Relaxed point defects in Li3In3SiTe4Se4 (P2)

Each is one defect in a periodic cell, named by the atoms that it adds and removes. Nearby atoms may have rearranged, and its site needn't be the most stable one. Unless it was free, the lattice is the bulk crystal's, which may come from another functional.

Se in place of one In atom (In11Li12Se17Si4Te16, charge +1), relaxed in r2SCAN+rVV10:
60
Lattice="0.2017 0 12.6827 0.1008 11.319 6.3413 -12.1264 0 6.3387" pbc="T T T"
In -2.998 0.178 3.166
Te -1.383 1.789 4.764
Se -4.4 4.04 4.923
Li -5.872 0.091 6.253
Si -2.957 2.968 6.338
In -5.995 5.601 6.312
Li -0.037 0.093 6.422
Si -8.943 2.943 6.392
In 0.083 5.598 6.362
Se -1.515 4.041 7.751
Se -7.569 4.072 7.796
Te -4.534 1.79 7.912
Te -4.297 7.045 7.948
Te -10.539 1.71 7.99
Se -1.354 10.038 7.978
Se -9.02 0.016 9.506
In -2.917 0.18 9.511
Li -2.936 5.199 9.498
Li -9.018 5.279 9.503
In -5.973 8.605 9.502
In 0.138 8.566 9.526
Te -7.501 1.709 11.023
Se -4.397 10.012 11.034
Te -1.247 1.714 11.135
Te -7.631 7.042 11.084
Te -1.513 6.974 11.079
Se -4.307 3.958 11.25
Se -10.47 4.069 11.218
Si -9.095 2.944 12.624
In -5.904 5.53 12.634
Si -2.853 2.894 12.677
In 0.193 5.531 12.717
Li -8.983 8.828 12.696
Li -2.859 8.778 12.682
Li -12.005 11.298 12.7
Se -7.527 3.908 13.966
Se -1.4 3.957 14.103
Te -4.458 1.714 14.218
Se -7.249 10.095 14.194
Te -10.607 1.792 14.262
Te -10.279 6.997 14.334
Te -4.205 6.968 14.281
Se -1.316 10.015 14.324
Li -8.917 5.055 15.848
In -5.852 8.563 15.831
In -8.921 0.22 15.852
Li -2.771 5.195 15.86
Te -7.229 1.788 17.438
Te -7.563 7 17.366
Te -1.418 7.043 17.413
Se -4.359 10.036 17.379
Se -10.591 10.096 17.502
Se -10.307 3.908 17.73
Li -8.859 8.827 19.007
Li -2.755 8.844 19.021
Li -5.833 11.299 18.996
Te -10.214 7.041 20.612
Se -7.309 10.068 20.653
In -11.871 8.604 22.195
Se -10.33 10.063 23.729

Se in place of one In atom (In11Li12Se17Si4Te16, charge +2, atomic moments summing to 0.6 μB), relaxed in r2SCAN+rVV10:
60
Lattice="0.2017 0 12.6827 0.1008 11.319 6.3413 -12.1264 0 6.3387" pbc="T T T"
In -2.93 0.17 3.159
Te -1.324 1.79 4.734
Se -4.413 4.006 4.925
Li -6.045 0.014 6.311
Li 0.101 0.061 6.341
Si -2.949 2.915 6.305
In 0.099 5.52 6.34
In -5.963 5.527 6.396
Si -9.039 2.917 6.549
Se -1.518 3.987 7.726
Te -4.538 1.713 7.845
Se -7.55 3.99 7.874
Te -10.702 1.728 7.979
Te -4.246 7.041 7.988
Se -1.362 9.977 7.975
In -2.907 0.151 9.452
Li -2.909 5.139 9.458
In -5.965 8.595 9.507
In -9.017 0.153 9.569
Li -9.013 5.137 9.56
Te -1.218 1.728 11.039
Te -7.682 7.044 11.032
Se -4.429 10.082 11.015
Se -4.372 3.99 11.143
Te -1.49 6.963 11.093
Te -7.388 1.721 11.171
Se -10.408 3.99 11.291
Si -2.884 2.914 12.468
In -5.962 5.529 12.62
Li -5.88 0.019 12.705
Si -8.977 2.92 12.714
Se 0.201 5.533 12.68
Li -8.988 8.79 12.728
Li -2.91 8.851 12.705
Li -12.024 11.303 12.68
Se -1.513 4.007 13.976
Se -7.51 4.008 14.092
Te -4.253 7.022 14.23
Te -10.6 1.791 14.285
Te -4.313 1.913 14.286
Te -10.296 6.952 14.313
Se -1.259 10.024 14.262
Se -7.413 10.05 14.322
Li -2.908 5.228 15.809
In -11.898 8.578 15.84
In -8.995 0.169 15.858
Li -8.813 5.232 15.89
In -5.866 8.596 15.854
In 0.17 8.577 15.868
Te -7.411 1.91 17.415
Te -1.436 6.951 17.393
Se -10.465 10.025 17.442
Se -4.311 10.049 17.38
Te -7.476 7.022 17.48
Se -10.206 4.006 17.72
Li -8.822 8.849 19.002
Li -2.739 8.791 18.979
Te -10.24 6.958 20.615
Se -7.295 10.083 20.681
Se -10.36 9.977 23.727

Te in place of one Li atom (In12Li11Se16Si4Te17, charge +1), loosely relaxed in r2SCAN+rVV10:
60
Lattice="0.2017 0 12.6827 0.1008 11.319 6.3413 -12.1264 0 6.3387" pbc="T T T"
In -2.935 0.156 3.173
Te -1.33 1.726 4.814
Se -4.385 3.996 4.925
Li -6.011 0.017 6.335
Si -2.956 2.909 6.324
In -6.029 5.479 6.342
Se -1.521 4.025 7.708
Se -1.47 10.001 7.834
Te -4.543 1.743 7.902
Te -10.715 1.86 7.897
Se -7.635 4.039 7.872
Te -4.288 6.987 7.902
In -9.129 0.074 9.206
In -0.035 8.375 9.267
In -2.902 0.179 9.511
Li -2.956 5.136 9.487
Li -9.068 5.345 9.463
In -5.833 8.468 9.633
Te -1.615 6.988 11.037
Te -1.227 1.75 11.097
Te -7.608 6.957 11.098
Se -4.38 10.061 11.084
Se -10.339 3.919 11.214
Se -4.322 3.897 11.231
Te -7.771 1.046 11.53
In -11.998 5.457 12.589
Li 0.183 0.03 12.693
Si -2.787 2.958 12.655
In -5.872 5.458 12.66
Li -8.969 8.733 12.68
Li -2.821 8.836 12.698
Li -11.939 0.053 12.797
Si -9.093 2.894 12.816
Se -1.362 4.101 14.047
Se -7.469 3.883 14.056
Te -10.295 6.884 14.247
Te -4.195 6.99 14.247
Te -4.334 1.822 14.287
Se -7.355 9.945 14.258
Se -1.252 10.062 14.314
Te -10.711 1.939 14.467
Li -8.866 5.053 15.789
Li -2.842 5.169 15.804
In -5.886 8.459 15.885
In -9.014 0.351 16.039
Se -10.87 10.186 17.004
Te -7.535 6.83 17.347
Te -1.327 6.94 17.296
Se -4.318 9.973 17.343
Te -7.274 1.865 17.554
Se -10.286 4.104 17.645
Li -2.746 8.698 18.888
In -11.905 5.673 18.968
Te -8.932 9.944 19.049
Si -8.869 3.041 19.086
Li -5.451 11.21 19.186
Te -10.108 7.266 20.458
Se -7.041 10.319 21.038
In -11.828 8.637 22.175
Se -10.34 10.037 23.805

Te in place of one Li atom (In12Li11Se16Si4Te17, charge -1), loosely relaxed in r2SCAN+rVV10:
60
Lattice="0.2017 0 12.6827 0.1008 11.319 6.3413 -12.1264 0 6.3387" pbc="T T T"
In -3.011 0.244 2.985
Te -1.363 1.711 4.728
Se -4.351 4.048 4.892
Li -6.073 0.044 6.312
Si -2.929 2.926 6.283
In -6.03 5.516 6.304
Te -10.594 1.545 7.647
Se -7.601 3.984 7.727
Se -1.506 4.005 7.725
Te -4.529 1.763 7.851
Te -4.355 7.025 7.878
Se -1.736 9.121 8.854
Li -2.882 5.274 9.447
In -9.004 0.218 9.461
In -2.889 0.181 9.451
Li -8.947 5.222 9.499
In -5.93 8.644 9.505
Te -7.666 7.111 11.036
Se -4.501 10.159 11.032
Te -7.364 1.801 11.053
Te -1.332 1.854 11.098
Se -10.421 4.047 11.195
Se -4.323 4.137 11.218
Te -1.322 6.723 11.213
Li -2.81 8.793 12.469
Li -5.887 0.062 12.634
Si -8.987 2.958 12.599
In -5.968 5.623 12.639
Li -9.091 8.984 12.579
Si -2.979 3.005 12.679
In -12.021 5.557 12.673
Li 0.191 11.311 12.67
Se -7.568 4.052 14.013
Te -10.531 1.765 14.181
Te -4.613 1.905 14.245
Se -1.477 3.853 14.2
Te -10.212 7.028 14.203
Te -4.179 7.058 14.199
Se -7.415 10.033 14.26
Se -1.291 9.997 14.267
In -8.86 0.186 15.776
Li -8.945 5.184 15.799
Li -2.805 5.281 15.809
In -5.86 8.599 15.767
In -11.638 8.328 16.171
Te -7.183 1.794 17.34
Te -7.498 6.97 17.316
Se -4.373 10.062 17.309
Te -1.367 7.032 17.376
Se -10.277 10.065 17.501
Se -10.246 3.989 17.629
Li -2.774 8.84 18.906
Si -8.78 2.871 18.972
Li -8.752 8.716 19.028
In -11.857 5.291 19.237
Te -1.189 10.958 19.558
Se -7.24 10.044 20.576
Te -10.174 6.984 20.65
In -11.802 8.642 22.186
Se -10.418 10.254 23.643

Te in place of one Li atom (In12Li11Se16Si4Te17, charge -3), loosely relaxed in r2SCAN+rVV10:
60
Lattice="0.2017 0 12.6827 0.1008 11.319 6.3413 -12.1264 0 6.3387" pbc="T T T"
In -3.085 0.28 3.183
Te -1.322 1.713 4.8
Se -4.257 4.139 4.788
Li -5.974 0.063 6.179
Si -2.937 2.977 6.253
In 0.069 5.605 6.274
Se -1.529 4.051 7.694
Se -7.612 4.181 7.678
Te -4.579 1.806 7.771
Te -10.686 1.966 7.918
Te -4.325 7.059 7.963
Se -1.446 10.176 7.953
In -2.938 0.14 9.306
In -9.052 0.243 9.348
Li -9.034 5.359 9.4
Li -2.888 5.275 9.458
In -5.844 8.635 9.675
Te -1.322 1.739 10.883
Se -4.446 4.021 11.014
Te -1.433 7.05 10.989
Te -7.447 1.696 11.141
Te -7.653 7.071 11.071
Se -4.198 9.993 11.222
Se -10.272 4.07 11.358
Se -10.67 10.143 11.402
Si -3.018 2.843 12.378
In -5.937 5.493 12.603
In 0.176 5.452 12.565
Li 0.081 0.264 12.75
Li -9.007 8.827 12.738
Si -8.956 2.902 12.804
Li -2.728 8.665 12.759
Se -1.65 3.922 13.773
Te -4.495 1.536 13.92
Se -7.439 3.987 14.146
Se -7.332 10.119 14.181
Te -10.595 1.819 14.332
Te -4.198 6.889 14.281
Te -10.306 6.96 14.295
Se -1.266 9.947 14.311
In -5.909 8.544 15.71
In -11.976 8.678 15.689
Li -8.731 5.353 15.9
Li -2.26 5.364 15.893
Se -10.348 9.997 17.156
Se -4.366 10.028 17.214
Te -7.433 1.699 17.436
Se -10.224 4.107 17.518
Te -7.543 7.251 17.516
Te -1.498 7.363 17.726
Li -6.013 11.033 18.818
In -5.764 5.627 18.873
Si -8.84 3.015 18.992
Li -2.977 9.07 19.175
Li -11.454 10.924 19.26
Te -9.587 8.903 20.509
Se -6.521 10.709 21.214
Te -11.433 5.801 21.517
In -8.999 11.163 22.117
In -11.712 8.588 22.266

Te in place of one Li atom (In12Li11Se16Si4Te17, charge +2, atomic moments summing to 0.6 μB), loosely relaxed in r2SCAN+rVV10:
60
Lattice="0.2017 0 12.6827 0.1008 11.319 6.3413 -12.1264 0 6.3387" pbc="T T T"
In -2.969 0.163 3.174
Te -1.366 1.786 4.763
Se -4.41 4.048 4.942
Li -5.995 0.044 6.332
Li 0.024 0.015 6.347
Si -2.972 2.933 6.333
In -5.997 5.539 6.415
Se -1.498 3.996 7.721
Se -7.653 4.067 7.835
Se -1.465 10.036 7.845
Te -4.56 1.776 7.91
Te -10.717 1.895 7.87
Te -4.228 7.009 7.94
In -9.115 0.133 9.193
In -0.073 8.386 9.275
In -2.891 0.229 9.501
Li -2.942 5.104 9.498
Li -9.07 5.311 9.483
In -5.804 8.436 9.69
Te -1.641 6.993 11.045
Te -1.218 1.772 11.101
Te -7.617 6.934 11.104
Se -4.376 10.063 11.114
Se -10.341 3.87 11.227
Se -4.337 3.888 11.239
Te -7.709 1.039 11.499
In -11.981 5.432 12.608
Li 0.193 0.038 12.687
Si -2.796 2.954 12.659
In -5.92 5.404 12.668
Li -8.964 8.724 12.672
Li -2.873 8.79 12.745
Si -9.09 2.825 12.803
Se -1.359 4.107 14.034
Se -7.52 3.842 14.087
Te -10.312 6.922 14.248
Se -7.367 9.982 14.227
Te -4.356 1.847 14.306
Te -4.252 6.927 14.29
Se -1.293 10.045 14.317
Te -10.697 1.719 14.382
Li -8.862 5.181 15.796
Li -2.818 5.151 15.819
In -5.84 8.575 15.834
In -8.961 0.29 16.052
Se -10.814 10.162 17.015
Te -1.316 6.918 17.315
Se -4.282 10.007 17.344
Te -7.246 1.868 17.522
Te -7.525 7.074 17.465
Se -10.26 4.119 17.585
In -11.915 5.648 18.918
Li -2.715 8.711 18.886
Si -8.861 3.046 19.038
Te -8.878 9.773 19.001
Li -5.41 11.221 19.202
Te -10.147 7.252 20.48
Se -7.016 10.234 21.007
In -11.864 8.654 22.199
Se -10.333 10.02 23.812

Te in place of one Li atom (In12Li11Se16Si4Te17, charge -2, atomic moments summing to 0.6 μB), loosely relaxed in r2SCAN+rVV10:
60
Lattice="0.2017 0 12.6827 0.1008 11.319 6.3413 -12.1264 0 6.3387" pbc="T T T"
In -3.082 0.238 3.171
Te -1.335 1.729 4.749
Se -4.285 4.094 4.793
Si -2.93 2.972 6.255
In 0.088 5.595 6.308
Se -7.529 4.046 7.582
Se -1.508 4.021 7.702
Te -4.551 1.79 7.786
Te -10.635 1.973 7.941
Te -4.263 6.965 7.95
Se -1.457 10.128 7.951
In -2.908 0.174 9.347
In 0.146 8.68 9.415
In -9.088 0.221 9.455
Li -8.822 5.025 9.488
Li -2.898 5.17 9.501
In -5.846 8.617 9.523
Te -1.402 1.794 11.027
Te -1.465 7.021 10.99
Te -7.677 7.083 10.985
Te -7.444 1.807 11.086
Se -4.298 9.987 11.141
Se -4.451 4.071 11.18
Se -10.34 4.056 11.344
Se -10.707 10.313 11.478
Li -5.816 0.084 12.434
Si -3.043 2.93 12.568
In -6.022 5.611 12.646
Li -5.883 11.309 12.615
Li -2.756 8.709 12.747
Li -9.018 8.868 12.681
Si -8.983 2.915 12.779
Li 0.024 0.348 12.859
Se -1.554 3.992 13.874
Se -7.523 4.035 14.144
Te -4.545 1.732 14.176
Te -10.581 1.693 14.256
Te -10.311 7.021 14.284
Te -4.265 6.997 14.304
Se -1.227 10 14.307
Se -7.395 10.109 14.263
Li -2.551 5.359 15.812
In -5.953 8.599 15.832
Li -8.776 5.397 15.91
Se -10.387 9.984 17.297
Se -4.299 10.046 17.263
Te -7.327 1.608 17.39
Se -10.2 3.933 17.407
Te -1.437 7.211 17.547
Te -7.587 7.236 17.585
In -11.916 5.351 18.756
Si -8.806 2.917 18.928
In -5.753 5.62 18.858
Li -11.819 11.214 19
Li -2.877 8.908 19.093
Se -6.786 10.346 20.723
Te -9.442 8.656 20.811
Te -10.96 5.983 21.182
In -8.937 11.232 22.188
In -11.741 8.771 22.387

Te in place of one Si atom (In12Li12Se16Si3Te17, charge +2), relaxed in r2SCAN+rVV10:
60
Lattice="0.2017 0 12.6827 0.1008 11.319 6.3413 -12.1264 0 6.3387" pbc="T T T"
In -3.01 0.067 3.164
Te -1.193 1.605 4.657
Se -4.23 4.047 4.798
Si -2.779 2.991 6.206
Te -9.074 2.664 6.352
Te -4.365 1.685 7.673
Se -1.4 3.998 7.689
Se -7.407 3.967 7.759
Te -4.23 6.917 7.953
Se -1.416 9.934 7.964
Te -11.086 1.839 8.371
In -2.9 0.171 9.512
Li -2.902 5.023 9.509
Li -8.923 5.143 9.508
In -5.911 8.515 9.472
In 0.101 8.512 9.551
In -9.187 0.166 9.666
Te -7.666 7.051 11.024
Te -7.428 1.781 11.088
Te -1.582 6.915 11.072
Se -4.399 9.944 11.06
Te -1.426 1.693 11.332
Se -4.403 3.991 11.321
Se -10.388 4.089 11.281
Li -5.943 11.305 12.557
Si -8.967 2.986 12.682
In -11.961 5.64 12.681
In -5.972 5.627 12.67
Li -8.966 8.846 12.678
Li -2.76 8.83 12.706
Si -3.023 2.977 12.804
In 0.072 5.567 12.819
Li -12 11.306 12.811
Se -7.544 4.085 14.082
Se -1.579 4.046 14.215
Te -4.286 7.147 14.243
Te -10.51 1.783 14.274
Te -10.267 7.054 14.334
Se -7.529 10.223 14.303
Te -4.603 1.614 14.352
Se -1.203 10.062 14.365
In -8.763 0.165 15.703
Li -2.805 5.524 15.845
In -5.994 8.68 15.784
Li -9.005 5.15 15.855
Te -6.897 1.842 17.031
Se -4.406 10.064 17.331
Te -7.523 6.947 17.362
Te -1.331 7.147 17.454
Se -10.493 9.9 17.494
Se -10.517 3.969 17.607
In -5.679 5.567 18.886
Li -5.901 11.301 18.932
Li -8.863 8.659 19.03
Li -2.851 8.831 18.995
Li -11.823 11.294 19.113
Se -7.238 9.915 20.557
Te -10.21 6.94 20.685
In -11.746 8.677 22.254
Se -10.215 10.217 23.743

Te in place of one Si atom (In12Li12Se16Si3Te17, charge +1, atomic moments summing to 0.6 μB), relaxed in r2SCAN+rVV10:
60
Lattice="0.2017 0 12.6827 0.1008 11.319 6.3413 -12.1264 0 6.3387" pbc="T T T"
Li 0 0.001 0.1
In -3.007 0.122 3.173
Te -1.302 1.669 4.747
Se -4.27 4.035 4.859
Li -6.017 0.003 6.243
In -5.907 5.563 6.239
Te -9.069 2.651 6.342
Si -2.863 2.938 6.294
Se -1.442 3.986 7.732
Te -4.47 1.718 7.806
Se -7.462 4.018 7.785
Te -4.244 6.946 7.957
Se -1.408 9.965 7.977
Te -11.063 1.806 8.31
In -2.904 0.17 9.511
Li -2.905 5.063 9.509
Li -8.968 5.168 9.521
In -5.928 8.535 9.479
In 0.113 8.532 9.542
In -9.191 0.175 9.633
Te -7.649 7.037 11.042
Se -4.407 9.966 11.05
Te -7.428 1.76 11.094
Te -1.571 6.942 11.065
Te -1.334 1.719 11.214
Se -4.365 3.981 11.287
Se -10.401 4.063 11.284
Si -2.945 2.933 12.727
Si -8.966 2.97 12.681
In -12 5.589 12.692
In -5.933 5.59 12.66
Li -8.967 8.838 12.681
Li -2.781 8.825 12.69
In 0.098 5.563 12.781
Se -7.528 4.065 14.073
Se -1.539 4.035 14.158
Te -4.508 1.667 14.277
Te -10.509 1.763 14.269
Te -10.288 7.036 14.316
Te -4.261 7.116 14.256
Se -7.51 10.193 14.31
Se -1.222 10.047 14.355
In -8.75 0.177 15.734
Li -8.963 5.168 15.838
Li -2.805 5.434 15.849
In -5.969 8.667 15.792
Te -6.879 1.809 17.053
Se -4.385 10.046 17.347
Te -7.523 6.96 17.371
Te -1.346 7.115 17.444
Se -10.492 9.921 17.492
Se -10.469 4.018 17.578
Li -8.867 8.677 19.024
Li -2.826 8.824 19.013
Li -5.853 11.316 18.961
Li -11.878 11.317 19.083
Se -7.246 9.926 20.553
Te -10.214 6.958 20.673
In -11.767 8.667 22.248
Se -10.228 10.192 23.736

Te in place of one In atom (In11Li12Se16Si4Te17, charge +3), relaxed in r2SCAN+rVV10:
60
Lattice="0.2017 0 12.6827 0.1008 11.319 6.3413 -12.1264 0 6.3387" pbc="T T T"
In -3.017 0.153 3.229
Te -1.399 1.779 4.786
Se -4.498 3.922 4.959
Li 0.089 0.017 6.29
In 0.068 5.504 6.319
Li -6.044 0.062 6.407
Si -3.012 2.916 6.373
In -6.084 5.419 6.431
Se -1.526 3.987 7.744
Se -7.882 4.004 7.799
Te -11.286 2.262 7.897
Se -1.412 10.077 7.934
Te -4.597 1.78 7.972
Te -4.361 6.961 7.964
In 0.093 8.533 9.335
Te -9.016 0.19 9.409
In -2.902 0.153 9.442
Li -2.83 5.258 9.473
In -5.96 8.573 9.546
Li -9.052 5.396 9.563
Te -1.152 1.701 10.947
Te -1.566 7.173 11.075
Se -4.5 10.088 11.091
Te -7.359 1.667 11.163
Se -10.393 4.016 11.231
Te -7.581 7.046 11.192
Se -4.128 4.031 11.268
Li 0.145 0.034 12.647
Si -2.709 2.788 12.552
Si -9.049 2.928 12.679
In -5.837 5.497 12.677
Li -9.045 8.829 12.673
Li -2.952 8.881 12.735
Se -1.048 3.934 13.922
Se -7.413 3.814 13.996
Te -10.609 1.738 14.217
Te -4.306 1.806 14.212
Te -10.297 6.955 14.248
Te -4.091 6.896 14.326
Se -1.276 10.032 14.259
Se -7.346 9.922 14.489
Li -8.748 5.18 15.717
In -8.993 0.165 15.852
Li -2.696 4.926 15.94
In 0.182 8.597 15.873
In -5.645 8.384 16.086
Se -10.322 9.998 17.28
Se -10.379 4.206 17.4
Te -7.527 6.932 17.443
Te -1.44 6.929 17.37
Se -4.231 10.045 17.448
Te -7.57 1.692 17.69
In -11.778 5.84 18.851
Si -9.165 3.136 18.979
Li -2.723 8.705 19.041
Li -8.66 8.868 19.044
Li -5.678 11.249 19.131
Te -10.162 7.189 20.612
Se -7.243 10.106 20.724
Se -10.399 10.031 23.753

Te in place of one In atom (In11Li12Se16Si4Te17, charge +1), loosely relaxed in r2SCAN+rVV10:
60
Lattice="0.2017 0 12.6827 0.1008 11.319 6.3413 -12.1264 0 6.3387" pbc="T T T"
In -2.981 0.179 3.164
Te -1.389 1.814 4.764
Se -4.407 4.054 4.917
Li -5.788 0.146 6.184
Si -2.956 3 6.338
In 0.094 5.629 6.383
Li -0.119 0.144 6.488
Se -7.58 4.085 7.759
Se -1.506 4.056 7.757
Te -10.587 1.756 7.946
Te -4.526 1.816 7.911
Te -4.301 7.054 7.935
Se -1.335 10.038 7.989
In -2.932 0.181 9.511
Li -9.018 5.246 9.502
Li -2.985 5.166 9.473
In -5.972 8.604 9.5
In 0.098 8.552 9.582
Se -4.367 9.994 11.019
Te -1.255 1.705 11.129
Te -7.453 1.752 11.068
Te -1.553 6.917 11.068
Te -7.615 7.008 11.066
Se -10.459 4.084 11.249
Se -4.319 3.933 11.254
In -5.894 5.521 12.645
Si -2.856 2.879 12.677
Si -9.083 2.963 12.659
In 0.179 5.522 12.711
Li -2.855 8.743 12.679
Li -8.925 8.813 12.662
Li -12.008 11.292 12.686
Se -7.528 3.938 14.005
Se -7.101 10.064 14.047
Se -1.394 3.934 14.101
Te -4.454 1.704 14.226
Te -10.604 1.8 14.278
Te -4.16 6.918 14.288
Se -1.344 9.996 14.34
Te -10.276 7.053 14.351
Li -8.917 5.117 15.849
In -5.809 8.553 15.776
Te -8.921 11.208 15.845
In -8.922 0.215 15.853
Li -2.728 5.167 15.883
Te -7.562 7.056 17.348
Te -7.231 1.802 17.421
Te -1.418 7.051 17.427
Se -4.374 10.038 17.37
Se -10.733 10.061 17.649
Se -10.31 3.943 17.69
Si -8.757 2.963 19.035
In -5.804 5.63 18.972
Li -8.911 8.81 19.043
Li -2.755 8.866 19.024
Li -5.832 11.29 19.012
Te -10.23 7.007 20.633
Se -7.32 10.056 20.652
In -11.871 8.602 22.2
Se -10.32 10.052 23.732

Li in place of one Se atom (In12Li13Se15Si4Te16, charge +1), relaxed in r2SCAN+rVV10:
60
Lattice="0.2017 0 12.6827 0.1008 11.319 6.3413 -12.1264 0 6.3387" pbc="T T T"
Li -0.229 3.197 2.962
In -3.068 0.117 3.107
Te -1.363 1.545 4.871
Se -4.309 3.957 4.905
Te -1.2 6.671 4.855
Li -5.98 0.033 6.344
In -5.896 5.515 6.314
Si -2.874 2.95 6.374
Te -10.651 1.661 7.743
Se -7.536 3.942 7.666
Se -1.415 4.035 7.727
Te -4.453 1.723 7.905
Se -1.382 10.037 7.921
Te -4.225 6.941 7.999
In -5.972 8.542 9.44
In -2.829 0.169 9.565
In -9.108 0.255 9.614
Li -2.833 5.12 9.582
Li -8.68 4.9 9.672
Se -4.464 9.999 11.023
Te -1.27 1.873 11.144
Te -7.868 2.242 11.146
Te -7.651 7.03 11.108
Te -1.479 7.052 11.068
Se -4.394 4.047 11.314
Li -6.009 0.221 12.571
Si -2.93 2.966 12.682
Li -2.833 8.838 12.691
Li -8.872 8.94 12.741
In -11.454 5.172 12.756
In -5.994 5.562 12.801
Si -9.408 3.289 12.915
Se -1.567 4.283 14.018
Se -7.66 4.058 14.222
Te -4.482 1.807 14.281
Te -10.171 7.102 14.339
Te -4.247 7.112 14.322
Te -10.73 1.717 14.396
Se -1.229 9.898 14.453
Se -7.351 10.221 14.462
In -8.9 0.177 15.805
In -11.968 8.593 15.797
Li -2.846 5.397 15.935
In -5.825 8.703 15.945
Li -8.838 5.406 15.99
Te -7.254 1.725 17.424
Se -10.452 10 17.432
Te -7.421 7.091 17.528
Se -4.263 10.1 17.509
Se -10.281 4.043 17.566
Si -8.822 2.957 18.941
Li 0.226 11.283 18.894
In -11.829 5.631 18.973
Li -2.627 8.607 18.951
Li -8.885 8.749 19.134
Li -11.89 11.181 19.155
Se -7.257 10.075 20.591
Te -10.064 6.81 20.748
In -11.738 8.448 22.267
Se -10.285 10.036 23.738

Li in place of one Se atom (In12Li13Se15Si4Te16, charge +3), relaxed in r2SCAN+rVV10:
60
Lattice="0.2017 0 12.6827 0.1008 11.319 6.3413 -12.1264 0 6.3387" pbc="T T T"
In -2.968 0.204 3.167
Te -1.354 1.77 4.781
Te -1.515 7.013 4.759
Se -4.441 4.032 4.945
Si -2.961 2.949 6.323
Li -12.122 0.083 6.431
Li -6.053 0.084 6.385
Si -8.961 3.093 6.495
In -5.937 5.55 6.481
Se -1.51 4.017 7.712
Te -4.494 1.757 7.926
Te -4.069 7.013 7.937
Se -1.449 10.066 7.892
Te -10.597 1.861 7.965
Se -7.523 4.078 7.954
In -0.038 8.513 9.342
In -9.055 0.135 9.483
In -2.734 0.233 9.465
Li -9.07 5.314 9.5
Li -2.825 5.073 9.567
In -5.366 8.146 10.015
Te -7.556 6.959 11.135
Te -1.512 6.952 11.124
Te -1.18 1.863 11.158
Se -10.542 10.002 11.229
Se -4.344 10.137 11.194
Se -10.304 3.926 11.297
Li -5.099 1.424 11.399
Se -4.283 3.965 11.361
Te -7.713 0.958 11.809
In -11.947 5.477 12.678
Li -2.772 8.814 12.747
Si -2.791 2.925 12.794
In -5.941 5.421 12.834
Li -8.899 8.748 12.789
Si -9.06 2.844 12.863
In 0.149 5.552 12.884
Te -4.442 1.696 14.224
Se -7.522 3.864 14.205
Se -1.39 3.996 14.249
Te -4.189 7.005 14.306
Se -1.189 10.043 14.311
Se -7.371 10.071 14.312
Te -10.829 1.841 14.366
Te -10.28 6.931 14.379
In -5.723 8.736 15.823
Li -2.82 5.265 15.93
Li -8.624 5.295 15.981
In -9.449 0.716 16.412
Se -10.583 9.914 17.256
Se -4.296 10.269 17.366
Te -7.243 1.926 17.503
Li -10.073 7.331 17.627
Te -7.313 7.255 17.592
Se -10.173 4.243 17.765
Li -2.776 8.917 18.903
Li -8.59 9.53 18.853
Li -11.906 11.289 18.973
Te -10.119 7.209 20.57
In -11.838 8.629 22.229

Li in place of one Se atom (In12Li13Se15Si4Te16, charge -1), relaxed in r2SCAN+rVV10:
60
Lattice="0.2017 0 12.6827 0.1008 11.319 6.3413 -12.1264 0 6.3387" pbc="T T T"
Li -0.002 0.057 0.054
In -3.006 0.155 3.151
Te -1.445 1.627 4.928
Se -4.42 4.003 4.935
In -6.008 5.565 6.345
Li -6.009 0.041 6.362
Si -2.983 3.012 6.433
Se -1.536 4.181 7.656
Se -7.674 4.123 7.834
Te -4.599 1.813 7.953
Te -4.327 7.05 7.99
Se -1.334 10.039 8.01
Te -10.597 1.755 8.07
In -8.831 0.079 9.545
In -2.926 0.247 9.529
Li -2.826 5.243 9.525
In -6.038 8.585 9.536
Li -9.117 5.091 9.801
Li -11.138 2.94 10.698
Se -4.473 10.055 11.045
Te -7.115 1.549 11.081
Te -7.64 6.989 11.128
Te -1.473 7.068 11.122
Te -1.25 1.788 11.152
Se -4.231 4.084 11.301
In -11.86 5.242 12.063
Si -8.837 3.113 12.256
Si -2.844 2.962 12.716
In -5.878 5.567 12.746
Li -9.092 8.759 12.69
Li -2.848 8.887 12.681
In 0.183 5.584 12.777
Te -10.468 1.925 13.988
Se -7.463 3.944 13.984
Te -10.424 6.848 14.126
Se -1.435 4.031 14.176
Se -7.368 9.942 14.227
Te -4.439 1.738 14.252
Te -4.142 7.058 14.29
Se -1.291 10.129 14.31
Li -8.945 5.149 15.705
In -9.021 0.328 15.766
In -11.878 8.477 15.777
In -5.843 8.571 15.855
In 0.12 8.642 15.935
Li -2.789 5.343 15.952
Te -7.545 6.978 17.377
Se -10.4 9.991 17.354
Se -4.325 10.045 17.384
Te -7.357 1.779 17.525
Te -1.525 7.174 17.527
Se -10.314 4.066 17.696
Si -8.876 3.01 19.113
Li -8.897 8.736 19.077
Li -2.793 8.908 19.103
Li -5.771 11.209 19.104
Li -11.811 11.273 19.075
Se -7.354 10.06 20.695
Te -10.26 6.994 20.813
Se -10.379 10.151 23.701
